Relaxed structures: amorphous W72Cu28

A learned potential made each cell by melting and quenching, and DFT then relaxed it at 0 K.

A cell of the glass, with its volume free (28 Cu and 72 W atoms), relaxed in r2SCAN:
100
Lattice="11.4884 0 0 0 11.4884 0 0 0 11.4884" pbc="T T T"
Cu 2.9 8.055 0.343
W 10.049 3.444 0.45
W 7.142 1.65 0.476
W 0.551 7.38 0.49
W 10.445 0.403 0.639
W 7.719 4.662 0.567
W 3.479 10.366 0.94
W 0.746 4.888 0.971
Cu 5.305 5.905 1.043
W 1.144 2.373 1.53
W 5.958 10.65 1.491
W 3.907 1.398 1.648
W 9.612 6.521 1.576
W 3.521 3.895 1.806
W 7.867 8.702 1.885
W 2.882 6.331 2.212
W 8.517 11.156 2.24
W 1.341 11.367 2.156
W 6.193 3.55 2.359
W 10.808 9.199 2.448
W 8.725 2.285 2.462
W 4.774 8.272 2.611
W 1.963 8.854 2.822
W 6.853 6.611 2.856
Cu 10.94 3.734 3.104
W 0.285 6.347 3.095
Cu 8.583 4.714 3.242
W 6.336 0.975 3.283
W 10.72 0.712 3.536
W 3.913 11.146 3.57
W 2.022 4.11 3.778
W 4.891 5.281 3.988
W 6.748 9.799 4.133
W 9.178 7.34 4.151
W 1.963 1.46 4.275
W 4.385 2.553 4.362
W 9.35 9.896 4.724
W 2.721 6.813 4.782
Cu 9.496 2.866 4.95
W 6.91 3.167 4.873
W 0.965 10.461 4.882
Cu 5.541 7.609 4.981
Cu 3.621 9.161 5.045
W 8.317 0.728 5.082
W 0.174 7.877 5.062
Cu 9.914 5.159 5.237
Cu 0.229 2.888 5.416
Cu 0.672 5.277 5.504
W 7.331 5.755 5.537
Cu 5.585 0.332 5.655
Cu 3.325 4.52 6.075
W 10.758 0.397 6.367
Cu 5.704 9.562 6.392
Cu 3.225 11.193 6.424
W 7.764 8.136 6.493
Cu 1.641 1.513 6.828
Cu 4.082 2.06 6.849
Cu 1.705 8.936 6.847
Cu 8.526 3.882 6.988
W 10.554 9.228 6.985
Cu 6.815 1.739 7.152
W 5.8 4.152 7.195
W 4.922 6.599 7.218
W 1.866 6.455 7.303
W 7.965 10.643 7.393
W 10.383 6.421 7.481
Cu 3.826 8.984 7.517
W 0.952 3.923 7.687
Cu 9.127 1.672 7.789
W 7.746 6.017 8.302
W 1.052 10.884 8.328
W 5.323 11.192 8.324
Cu 11.474 1.753 8.688
W 3.338 4.427 8.677
Cu 2.949 1.239 8.865
W 6.09 8.556 8.881
W 10.179 4.06 9.024
W 8.898 8.444 8.995
W 5.265 2.493 9.143
W 0.302 8.388 9.229
Cu 7.388 0.887 9.41
W 3.282 7.381 9.391
W 10.143 10.931 9.352
W 7.601 3.611 9.608
W 0.899 5.748 9.626
W 5.576 5.679 9.817
W 3.204 10.076 9.789
Cu 9.48 1.778 10.183
Cu 0.964 3.303 10.376
W 9.933 6.228 10.4
W 7.507 10.18 10.676
W 4.987 0.461 10.785
W 1.242 0.787 10.838
Cu 3.198 2.653 10.897
W 3.183 5.464 11.122
W 7.541 7.134 11.06
Cu 5.359 3.574 11.427
W 5.353 8.456 11.441
W 9.811 8.965 11.431
W 0.935 9.852 11.378

A cell of the glass, with its volume free (28 Cu and 72 W atoms), relaxed in r2SCAN:
100
Lattice="11.4722 0 0 0 11.4722 0 0 0 11.4722" pbc="T T T"
W 10.44 0.491 0.3
W 5.723 5.825 0.271
W 2.915 6.003 0.299
W 10.024 7.105 0.543
Cu 0.428 5.288 0.563
W 9.81 3.89 0.65
Cu 2.862 8.591 0.735
W 1.957 3.144 0.817
W 6.878 3.631 1.097
Cu 3.672 10.806 1.127
W 0.19 9.843 1.4
W 6.083 8.648 1.496
W 4.143 1.695 1.634
W 8.668 9.693 1.616
Cu 6.153 11.285 1.687
W 8.348 1.323 1.838
W 8.08 6.213 2.01
W 0.923 7.453 2.062
W 4.306 4.172 2.216
W 11.342 2.646 2.306
W 4.038 6.902 2.436
W 1.415 0.425 2.501
Cu 10.594 5.46 2.738
W 1.688 5.062 2.762
Cu 10.319 0.108 2.959
W 9.937 8.071 3.141
W 2.579 9.583 3.142
W 6.339 2.054 3.273
W 8.905 3.536 3.366
W 2.333 2.568 3.682
W 6.341 5.196 3.703
Cu 5.095 9.357 3.668
W 4.168 0.189 3.838
W 7.343 8.061 3.878
Cu 7.044 10.932 3.854
W 0.356 9.739 4.37
W 2.202 7.246 4.475
Cu 9.192 10.164 4.473
W 3.464 4.952 4.695
Cu 11.293 6.872 4.746
W 11.335 1.789 4.847
W 8.927 5.764 4.824
W 8.727 1.372 4.872
W 4.554 2.626 5.034
W 4.842 7.221 4.997
W 0.526 4.308 5.164
W 1.896 0.175 5.417
W 7.09 3.552 5.58
Cu 6.353 0.944 5.809
W 3.254 9.376 5.822
Cu 9.725 3.544 6.148
W 6.094 9.67 6.085
W 7.149 6.951 6.368
W 9.319 8.403 6.38
Cu 4.261 0.308 6.509
Cu 0.778 8.17 6.499
W 2.454 2.965 6.56
W 8.259 10.969 6.749
W 10.861 10.762 6.772
W 5.16 4.862 6.856
W 2.485 6.052 6.858
W 10.526 6.013 7.053
W 0.071 1.86 7.464
Cu 8.019 4.916 7.535
W 7.998 2.18 7.597
W 4.648 7.586 7.59
Cu 1.639 9.979 7.811
Cu 0.778 4.296 7.948
W 4.716 2.417 8.041
Cu 2.425 0.646 8.053
W 4.222 10.063 8.425
W 6.787 9.041 8.538
Cu 11.268 8.509 8.617
W 6.379 0.417 8.67
Cu 9.217 9.739 8.749
W 9.646 0.75 8.898
W 9.815 3.882 8.911
W 9.022 7.169 8.902
W 2.382 7.735 8.872
W 6.447 6.32 9.048
W 3.961 5.257 9.177
Cu 2.331 2.534 9.326
W 6.469 3.604 9.484
W 11.2 6.023 9.693
W 0.259 11.012 9.701
Cu 3.913 0.775 10.123
Cu 1.723 4.602 10.098
Cu 2.566 10.047 10.347
W 11.421 2.564 10.44
W 4.554 7.809 10.401
W 8.239 5.24 10.649
W 8.382 2.189 10.711
Cu 10.086 9.359 10.838
W 5.401 10.224 10.837
Cu 0.811 8.145 10.906
W 7.893 10.923 10.911
W 4.228 3.376 10.991
W 7.622 8.087 11.002
Cu 6.013 1.383 11.225
Cu 1.804 0.684 11.415

A cell of the glass, with its volume free (28 Cu and 72 W atoms), relaxed in r2SCAN:
100
Lattice="11.4773 0 0 0 11.4773 0 0 0 11.4773" pbc="T T T"
W 8.55 6.484 0.046
Cu 11.188 3.728 0.058
Cu 4.529 0.815 0.24
W 6.744 2.306 0.257
W 11.163 6.559 0.338
W 4.557 9.627 0.319
W 9.052 9.406 0.38
W 9.323 1.423 0.552
W 2.328 2.723 0.645
W 3.928 4.881 1.261
W 2.329 7.463 1.262
Cu 2.026 10.054 1.337
W 5.35 7.037 1.483
W 10.894 10.919 1.54
Cu 6.705 9.271 1.558
Cu 4.777 2.521 1.848
W 9.313 3.669 1.838
W 7.112 5.098 1.779
Cu 0.189 2.211 1.959
W 1.04 5.001 2.117
Cu 7.959 11.297 2.079
Cu 8.092 7.644 2.34
W 11.413 8.382 2.379
W 5.428 11.401 2.406
W 2.792 0.76 2.49
Cu 9.891 6.078 2.611
W 4.252 8.937 2.917
W 7.345 2.374 2.999
W 2.643 3.329 3.326
W 9.844 1.033 3.396
W 5.357 4.398 3.582
W 9.449 9.817 3.581
W 3.328 6.279 3.654
W 0.954 10.812 3.724
W 10.904 4.017 4.023
Cu 1.944 8.479 3.961
Cu 4.709 1.824 4.104
Cu 8.245 4.74 4.135
W 6.133 6.825 4.107
Cu 0.246 6.49 4.207
W 6.621 9.379 4.161
Cu 0.64 1.935 4.278
W 6.887 0.436 4.647
W 8.826 7.361 4.734
W 3.931 10.853 4.745
W 10.992 8.705 5.323
W 9.176 2.504 5.403
W 1.609 4.462 5.406
Cu 6.535 3.109 5.558
W 11.042 0.108 5.724
W 4.163 8.391 5.7
W 2.263 1.146 5.848
Cu 4.015 3.427 5.762
Cu 1.861 7.013 5.905
Cu 1.718 9.745 6.147
W 8.541 10.172 6.054
W 4.309 5.838 6.196
W 10.211 5.36 6.258
Cu 4.878 1.288 6.423
W 7.219 5.481 6.354
W 6.65 8.037 6.686
W 5.895 10.531 6.778
W 11.472 2.998 6.984
Cu 7.103 1.382 7.124
W 9.189 7.749 7.271
W 9.488 0.786 7.563
Cu 0.168 7.44 7.563
W 3.341 10.91 7.649
W 8.669 3.579 7.747
Cu 10.499 9.896 7.74
Cu 1.308 5.29 7.862
W 3.243 2.384 7.984
W 2.96 7.874 8.052
W 0.776 0.613 8.26
W 6.017 3.631 8.509
W 5.428 6.641 8.463
W 7.895 10.164 8.712
Cu 3.5 4.994 8.783
W 8 6.027 8.812
Cu 1.02 9.595 8.751
W 5.045 9.4 9.072
W 5.362 0.808 9.201
W 10.627 5.215 9.319
W 7.917 1.525 9.535
W 10.351 2.322 9.537
W 1.357 2.971 9.488
W 9.933 8.074 9.746
W 1.243 7.207 9.85
W 2.794 0.424 10.028
W 10.055 10.992 10.086
W 4.272 3.075 10.437
W 6.83 8.138 10.394
Cu 2.6 9.357 10.383
W 8.531 4 10.644
W 3.933 7.102 10.649
W 5.988 5.219 10.747
W 1.89 5.061 10.975
W 6.851 11.012 11.118
Cu 0.516 0.983 11.165
Cu 0.296 9.145 11.315

A cell of the glass, with its volume free (28 Cu and 72 W atoms), relaxed in r2SCAN:
100
Lattice="11.4704 0 0 0 11.4704 0 0 0 11.4704" pbc="T T T"
Cu 1.664 4.632 0.014
Cu 2.791 6.813 0.141
W 7.589 9.919 0.178
W 0.798 2.107 0.363
Cu 8.377 4.889 0.449
Cu 4.703 5.179 0.485
W 6.83 7.108 0.676
W 9.504 7.377 0.85
W 5.104 0.436 0.973
W 3.441 3.019 1.037
W 6.502 3.281 1.141
W 10.823 5.162 1.265
W 0.797 10.934 1.411
W 9.2 2.684 1.639
Cu 0.821 7.817 1.573
Cu 4.417 7.26 1.883
W 3.159 9.714 1.933
Cu 9.561 11.046 1.962
W 5.881 9.379 2.147
W 7.184 0.61 2.454
W 2.629 1.075 2.545
W 0.994 3.68 2.507
W 2.338 5.889 2.529
W 8.454 8.889 2.69
W 11.213 1.357 2.935
W 8.348 5.576 2.87
W 5.345 4.884 3.022
Cu 11.008 9.219 3.043
W 5.097 2.213 3.204
W 10.744 6.61 3.488
W 6.324 7.257 3.643
W 4.77 11.168 3.757
W 7.496 3.237 3.898
W 10.265 3.53 4.105
W 3.123 3.807 4.058
W 8.898 0.836 4.238
W 1.698 7.642 4.342
Cu 4.234 8.638 4.283
Cu 2.432 10.346 4.272
Cu 0.278 10.886 4.546
W 7.046 10.055 4.78
W 1.326 2.354 4.998
W 8.546 7.65 5.002
W 3.883 6.109 5.139
Cu 9.681 9.986 5.119
W 0.969 5.227 5.207
Cu 3.68 1.504 5.362
Cu 5.144 3.473 5.508
W 6.704 5.417 5.535
W 6.347 1.135 5.594
W 9.426 5.287 5.741
W 10.769 1.282 5.969
W 8.485 2.724 6.332
W 10.868 7.788 6.281
W 6.051 8.075 6.33
Cu 1.48 9.378 6.287
W 4.163 10.53 6.274
Cu 1.857 0.214 6.368
Cu 8.603 0.153 6.767
Cu 3.398 8.119 6.755
W 11.236 3.613 7.059
W 2.951 3.752 7.073
Cu 8.5 9.179 7.119
W 1.934 6.136 7.434
W 6.4 10.587 7.489
W 11 10.572 7.531
W 7.995 6.642 7.674
W 4.952 6.191 7.821
W 5.995 3.784 7.88
Cu 1.275 1.713 8.016
W 4.261 1.363 8.069
W 10.808 5.956 8.153
W 8.731 4.212 8.364
W 7.13 1.513 8.52
W 0.767 8.559 8.624
Cu 4.809 8.889 8.554
W 10.051 1.716 8.667
W 2.904 10.613 8.667
Cu 1.15 4.273 9.129
W 9.709 8.396 9.194
Cu 2.976 7.547 9.302
W 8.67 10.861 9.35
W 3.645 4.72 9.458
W 7.067 8.27 9.527
Cu 2.549 2.468 9.877
W 5.697 11.142 9.925
W 0.488 11.392 9.85
W 6.593 5.104 9.98
Cu 9.025 6.151 10.112
Cu 4.956 6.942 10.34
W 5.218 2.529 10.425
W 10.551 3.704 10.424
Cu 8.125 2.971 10.504
W 0.323 6.75 10.555
W 1.814 9.177 11.027
W 2.945 0.291 11.123
W 4.494 9.242 11.183
W 10.039 0.876 11.297
W 10.662 9.5 11.338
Cu 7.391 1.008 11.354

A cell of the glass, with its volume free (28 Cu and 72 W atoms), relaxed in r2SCAN:
100
Lattice="11.4565 0 0 0 11.4565 0 0 0 11.4565" pbc="T T T"
W 0.583 7.65 0.238
Cu 2.732 6.109 0.393
W 7.167 5.305 0.476
Cu 0.593 0.254 1.153
W 10.158 9.817 1.221
W 6.015 0.465 1.313
Cu 8.691 0.821 1.308
Cu 2.889 8.43 1.334
Cu 10.501 2.343 1.393
W 0.53 4.74 1.528
W 1.743 2.389 1.593
W 4.976 7.05 1.673
W 4.286 4.487 1.807
W 3.354 10.798 1.785
Cu 5.728 9.441 1.87
W 6.957 2.957 2.134
W 7.799 7.883 2.083
W 9.23 4.83 2.175
W 10.588 7.159 2.333
W 4.139 1.973 2.519
W 0.882 9.395 2.625
W 1.855 6.588 2.83
W 6.671 5.521 3.102
W 7.748 10.661 3.051
W 10.761 0.162 3.392
Cu 8.762 1.754 3.563
W 2.001 0.431 3.673
W 11.192 2.73 3.814
W 2.304 3.686 3.893
W 4.175 6.009 3.951
W 4.834 10.828 4.007
Cu 6.277 1.387 4.123
W 9.691 9.301 4.073
Cu 5.214 3.587 4.224
W 3.01 8.757 4.167
W 11.181 5.199 4.306
W 6.435 8.35 4.25
W 8.407 4.208 4.531
W 8.78 6.805 4.483
W 0.173 7.656 4.894
Cu 3.734 1.802 5.15
Cu 0.569 10.148 5.281
Cu 2.058 6.058 5.427
Cu 6.177 5.33 5.586
Cu 7.892 1.947 5.736
W 7.285 10.824 5.655
W 9.849 0.122 5.868
W 0.868 1.336 5.895
W 2.863 10.902 6.068
Cu 10.029 3.03 6.226
Cu 0.811 3.913 6.184
Cu 4.267 6.811 6.327
Cu 8.473 8.801 6.338
W 3.511 4.194 6.385
W 5.045 9.275 6.362
Cu 5.182 0.378 6.587
W 5.666 2.829 6.782
W 2.228 8.395 6.761
W 9.55 6.184 6.864
Cu 6.923 7.157 6.863
Cu 7.883 4.249 7.054
W 10.843 8.596 7.267
Cu 0.619 6.089 7.414
W 2.925 1.571 7.714
Cu 5.581 5.34 7.877
W 8.234 1.692 8.144
W 0.655 10.8 8.091
W 11.001 1.726 8.328
W 9.186 10.817 8.334
W 6.483 10.312 8.541
W 1.57 3.626 8.577
W 3.103 5.943 8.633
W 5.054 7.884 8.595
W 3.498 10.355 8.632
W 9.978 4.205 8.701
Cu 4.234 3.572 8.888
W 8.305 8.339 8.904
W 5.249 1.207 8.991
W 1.483 8.07 9.146
Cu 10.463 6.848 9.213
W 6.818 3.576 9.286
W 7.856 5.897 9.301
W 1.482 1.16 10.01
W 10.647 9.319 10.001
W 0.847 5.47 10.136
W 7.329 0.878 10.475
W 5.02 5.597 10.489
W 10.257 0.519 10.631
Cu 3.57 8 10.615
Cu 11.405 3.099 10.752
W 6.374 7.929 10.936
W 4.948 10.197 10.929
W 8.718 3.055 10.981
W 2.693 3.695 10.959
W 1.657 10.132 11.003
W 3.754 1.012 11.129
Cu 10.016 5.186 11.182
W 8.002 9.993 11.297
W 5.481 2.993 11.433
W 9.17 7.477 11.424

A cell of the glass, with its volume free (28 Cu and 72 W atoms), relaxed in r2SCAN:
100
Lattice="11.4869 0 0 0 11.4869 0 0 0 11.4869" pbc="T T T"
W 10.331 1.565 0.112
W 6.283 11.138 0.126
W 3.661 0.18 0.196
W 6.54 5.262 0.328
W 6.106 2.484 0.412
W 1.567 4.958 0.645
W 4.108 5.878 0.721
W 6.518 7.983 0.726
W 3.897 8.905 0.886
W 10.638 4.116 1.005
W 8.819 6.149 1.064
W 1.221 9.211 1.133
Cu 9.843 8.626 1.262
W 1.485 2.333 1.467
Cu 8.377 0.764 1.772
W 10.796 10.987 1.779
Cu 7.907 9.965 1.994
W 8.254 3.256 2.109
W 11.179 6.598 2.146
W 4.032 1.79 2.371
W 2.202 6.972 2.503
W 5.154 10.505 2.467
W 2.055 11.345 2.498
W 5.638 3.982 2.557
W 10.872 1.87 2.944
W 3.205 4.426 2.976
W 4.773 7.059 3.026
W 7.304 5.882 3.18
W 6.379 1.35 3.355
W 0.742 4.347 3.384
Cu 6.778 8.55 3.422
W 0.088 8.954 3.538
W 9.184 7.62 3.69
W 9.625 4.553 3.848
W 2.877 9.194 3.789
Cu 9.35 10.423 3.922
Cu 1.988 2.048 4.013
W 8.893 1.595 4.498
Cu 6.904 10.738 4.532
W 3.772 0.064 4.641
W 0.54 11.278 4.789
W 7.193 3.562 4.872
W 0.128 6.318 5.042
W 4.486 2.514 5.053
W 5.056 5.037 5.069
Cu 5.13 9.138 5.147
W 11.328 2.785 5.381
W 3.266 6.831 5.383
Cu 6.477 7.053 5.388
W 2.345 4.04 5.72
Cu 7.734 8.914 5.799
W 9.032 6.161 5.917
W 1.315 8.412 5.953
W 10.27 8.959 6.014
Cu 6.761 1.204 6.073
Cu 8.671 11.1 6.142
W 2.021 1.181 6.47
W 3.279 9.998 6.775
Cu 10.609 0.83 6.878
W 8.766 3.232 6.859
Cu 10.796 4.769 7.146
Cu 4.58 0.792 7.206
Cu 5.844 3.054 7.271
W 7.02 5.314 7.326
Cu 6.432 10.528 7.324
W 1.594 5.787 7.466
W 5.354 8.059 7.53
W 4.383 5.607 7.622
Cu 0.707 10.292 7.653
Cu 8.138 7.728 7.813
Cu 0.817 2.969 7.862
W 10.908 7.39 8.137
W 3.439 3.097 8.173
W 2.671 7.958 8.234
W 8.263 0.889 8.332
W 9.4 9.999 8.414
W 9.099 5.466 9.034
W 2.555 0.798 9.076
Cu 7.393 3.297 9.133
W 10.044 2.801 9.19
W 11.122 0.407 9.37
W 4.598 10.31 9.362
Cu 0.204 4.94 9.495
Cu 6.725 6.564 9.514
W 5.458 1.399 9.572
Cu 5.385 4.336 9.694
W 6.897 9.269 9.699
W 2.864 5.232 9.78
W 2.185 9.807 9.989
W 4.529 7.594 10.154
W 1.221 2.757 10.397
W 8.855 7.83 10.367
W 11.114 9.315 10.371
Cu 8.021 1.46 10.716
Cu 10.923 6.559 11.008
W 1.841 7.325 10.966
Cu 8.557 3.807 11.097
W 8.939 10.551 11.12
W 3.669 2.93 11.188
Cu 1.088 0.187 11.457
